Relaxed structures: F-43m ErAuSn(100) on Fm-3m NaBr(100)

4 cells of ErAuSn(100) on 5 of NaBr(100), with [01-1] along [01-3]; the film is strained by −0.5% and −0.5% in the plane and +0.7% along its normal. The learned potential PET-MAD placed the film on the substrate, for up to three pairs of terminations. DFT then relaxed up to 6 Å on each side of the interface, with the rest of the substrate held and the rest of the film rigid, and the same atoms of each slab alone.

The interface (28 Au, 35 Br, 28 Er, 35 Na and 28 Sn atoms), relaxed in r2SCAN+rVV10:
154
Lattice="4.165 8.3299 0 -8.3299 4.165 0 0 0 57.6" pbc="T T F"
Br -2.081 2.077 7.276
Br -6.246 6.242 7.276
Br -2.081 6.242 7.276
Br 2.084 6.242 7.276
Br -2.081 10.407 7.276
Na -4.162 4.162 7.405
Na 0.003 4.162 7.405
Na -4.162 8.327 7.405
Na 0.003 8.327 7.405
Na -4.162 12.492 7.405
Na -2.074 2.085 10.267
Br -4.165 4.162 10.304
Br 0 4.162 10.304
Na -6.239 6.25 10.267
Na -2.074 6.25 10.267
Na 2.091 6.25 10.267
Br -4.165 8.327 10.304
Br 0 8.327 10.304
Na -2.074 10.415 10.267
Br -4.165 12.492 10.304
Na 0 0 13.237
Br -2.083 2.083 13.237
Na -4.165 4.165 13.237
Na 0 4.165 13.237
Br -6.247 6.247 13.237
Br -2.083 6.247 13.237
Br 2.083 6.247 13.237
Na -4.165 8.33 13.237
Na 0 8.33 13.237
Br -2.083 10.412 13.237
Br 0 0 16.182
Na -2.083 2.083 16.182
Br -4.165 4.165 16.182
Br 0 4.165 16.182
Na -6.247 6.247 16.182
Na -2.083 6.247 16.182
Na 2.083 6.247 16.182
Br -4.165 8.33 16.182
Br 0 8.33 16.182
Na -2.083 10.412 16.182
Na 0 0 19.127
Br -2.083 2.083 19.127
Na -4.165 4.165 19.127
Na 0 4.165 19.127
Br -6.247 6.247 19.127
Br -2.083 6.247 19.127
Br 2.083 6.247 19.127
Na -4.165 8.33 19.127
Na 0 8.33 19.127
Br -2.083 10.412 19.127
Na -2.084 6.205 22.018
Na 2.065 6.284 22.016
Na -2.091 2.079 22.102
Br -4.239 4.133 22.141
Br 0.035 4.114 22.08
Br -8.276 4.188 22.148
Na -6.218 6.252 22.069
Br -4.177 8.327 22.116
Br -0.053 8.375 22.079
Na -2.133 10.398 22.066
Br -2.086 6.197 24.828
Br 2.042 6.289 24.829
Br -2.097 2.079 24.999
Na -0.037 0.141 25.147
Na -4.169 4.007 25.132
Na 0.047 4.193 25.066
Na -4.188 8.312 25.106
Na -0.097 8.3 25.063
Br -6.056 6.22 25.625
Br -2.326 10.405 25.627
Au -3.115 5.179 27.696
Au 3.036 7.212 27.667
Er -5.525 6.295 28.679
Er -2.89 10.266 28.683
Sn -0.058 1.083 28.785
Sn -4.185 2.967 28.785
Sn 1.938 5.05 28.788
Sn -2.012 7.347 28.786
Er -0.934 4.025 28.995
Er 0.865 8.356 28.998
Au -6.286 4.112 30.43
Au -4.204 8.277 30.423
Au -2.12 2.029 30.607
Au -0.04 6.193 30.603
Sn -5.247 6.197 32.099
Sn -3.161 10.355 32.1
Er -0.005 0.961 32.159
Er -4.238 3.095 32.159
Sn -1.072 4.109 32.213
Er 2.082 5.137 32.154
Er -2.161 7.25 32.154
Sn 0.994 8.277 32.214
Au 1.001 3.069 33.815
Au -3.164 5.152 33.815
Au 3.084 7.234 33.815
Au -1.081 9.317 33.815
Sn -0.04 0.987 35.48
Sn -4.205 3.069 35.48
Er -1.081 4.11 35.48
Sn 2.042 5.152 35.48
Er -5.246 6.193 35.48
Sn -2.123 7.234 35.48
Er 1.001 8.275 35.48
Er -3.164 10.358 35.48
Au -2.123 2.028 37.146
Au -6.287 4.11 37.146
Au -0.04 6.193 37.146
Au -4.205 8.275 37.146
Er -0.04 0.987 38.811
Er -4.205 3.069 38.811
Sn -1.081 4.11 38.811
Er 2.042 5.152 38.811
Sn -5.246 6.193 38.811
Er -2.123 7.234 38.811
Sn 1.001 8.275 38.811
Sn -3.164 10.358 38.811
Au 1.001 3.069 40.476
Au -3.164 5.152 40.476
Au 3.084 7.234 40.476
Au -1.081 9.317 40.476
Sn -0.04 0.987 42.142
Sn -4.205 3.069 42.142
Er -1.081 4.11 42.142
Sn 2.042 5.152 42.142
Er -5.246 6.193 42.142
Sn -2.123 7.234 42.142
Er 1.001 8.275 42.142
Er -3.164 10.358 42.142
Au -2.123 2.028 43.807
Au -6.287 4.11 43.807
Au -0.04 6.193 43.807
Au -4.205 8.275 43.807
Er -0.036 0.987 45.506
Er -4.208 3.072 45.505
Sn -1.087 4.1 45.495
Er 2.04 5.155 45.505
Sn -5.24 6.205 45.494
Er -2.119 7.234 45.506
Sn 1.008 8.287 45.494
Sn -3.169 10.347 45.495
Au 1 3.071 47.192
Au -3.165 5.152 47.192
Au 3.082 7.234 47.192
Au -1.082 9.319 47.192
Er -1.163 3.947 48.865
Er -5.161 6.367 48.861
Er 1.086 8.45 48.861
Er -3.246 10.195 48.865
Sn -0.108 1.021 48.956
Sn -4.14 3.04 48.955
Sn 2.107 5.122 48.955
Sn -2.191 7.269 48.956
Au -6.29 4.118 50.227
Au -0.043 6.201 50.227

The strained slab of F-43m ErAuSn(100) alone (28 Au, 28 Er and 28 Sn atoms), relaxed in r2SCAN+rVV10:
84
Lattice="4.165 8.3299 0 -8.3299 4.165 0 0 0 35.84" pbc="T T F"
Au -3.172 5.148 6.781
Au 3.075 7.23 6.781
Sn 0.006 1.092 7.851
Sn -4.268 2.956 7.851
Sn 1.979 5.039 7.851
Sn -2.077 7.34 7.851
Er -0.911 4.017 7.991
Er -5.434 6.279 7.991
Er 0.814 8.361 7.991
Er -2.994 10.265 7.991
Au -2.131 2.024 9.631
Au -6.296 4.107 9.631
Au -0.048 6.189 9.631
Au -4.213 8.271 9.631
Er -0.052 0.976 11.26
Er -4.21 3.072 11.261
Sn -1.083 4.103 11.273
Er 2.038 5.154 11.26
Sn -5.26 6.192 11.273
Er -2.134 7.224 11.261
Sn 0.987 8.274 11.273
Sn -3.166 10.351 11.273
Au 0.993 3.065 12.926
Au -3.172 5.147 12.926
Au 3.076 7.23 12.926
Au -1.089 9.312 12.926
Sn -0.048 0.982 14.592
Sn -4.213 3.065 14.592
Er -1.089 4.106 14.592
Sn 2.035 5.147 14.592
Er -5.254 6.189 14.592
Sn -2.13 7.23 14.592
Er 0.993 8.271 14.592
Er -3.172 10.354 14.592
Au -2.13 2.024 16.257
Au -6.295 4.106 16.257
Au -0.048 6.189 16.257
Au -4.213 8.271 16.257
Er -0.048 0.982 17.922
Er -4.213 3.065 17.922
Sn -1.089 4.106 17.922
Er 2.035 5.147 17.922
Sn -5.254 6.189 17.922
Er -2.13 7.23 17.922
Sn 0.993 8.271 17.922
Sn -3.172 10.354 17.922
Au 0.993 3.065 19.588
Au -3.172 5.147 19.588
Au 3.076 7.23 19.588
Au -1.089 9.312 19.588
Sn -0.048 0.982 21.253
Sn -4.213 3.065 21.253
Er -1.089 4.106 21.253
Sn 2.035 5.147 21.253
Er -5.254 6.189 21.253
Sn -2.13 7.23 21.253
Er 0.993 8.271 21.253
Er -3.172 10.354 21.253
Au -2.13 2.024 22.919
Au -6.295 4.106 22.919
Au -0.048 6.189 22.919
Au -4.213 8.271 22.919
Er -0.044 0.983 24.618
Er -4.216 3.068 24.616
Sn -1.095 4.096 24.607
Er 2.032 5.151 24.616
Sn -5.248 6.201 24.606
Er -2.127 7.23 24.618
Sn 1 8.283 24.606
Sn -3.177 10.343 24.607
Au 0.992 3.067 26.303
Au -3.173 5.148 26.303
Au 3.074 7.23 26.303
Au -1.09 9.315 26.303
Er -1.171 3.943 27.976
Er -5.169 6.363 27.973
Er 1.078 8.445 27.973
Er -3.254 10.19 27.976
Sn -0.116 1.017 28.067
Sn -4.148 3.036 28.067
Sn 2.099 5.118 28.067
Sn -2.198 7.265 28.067
Au -6.298 4.114 29.338
Au -0.051 6.196 29.338
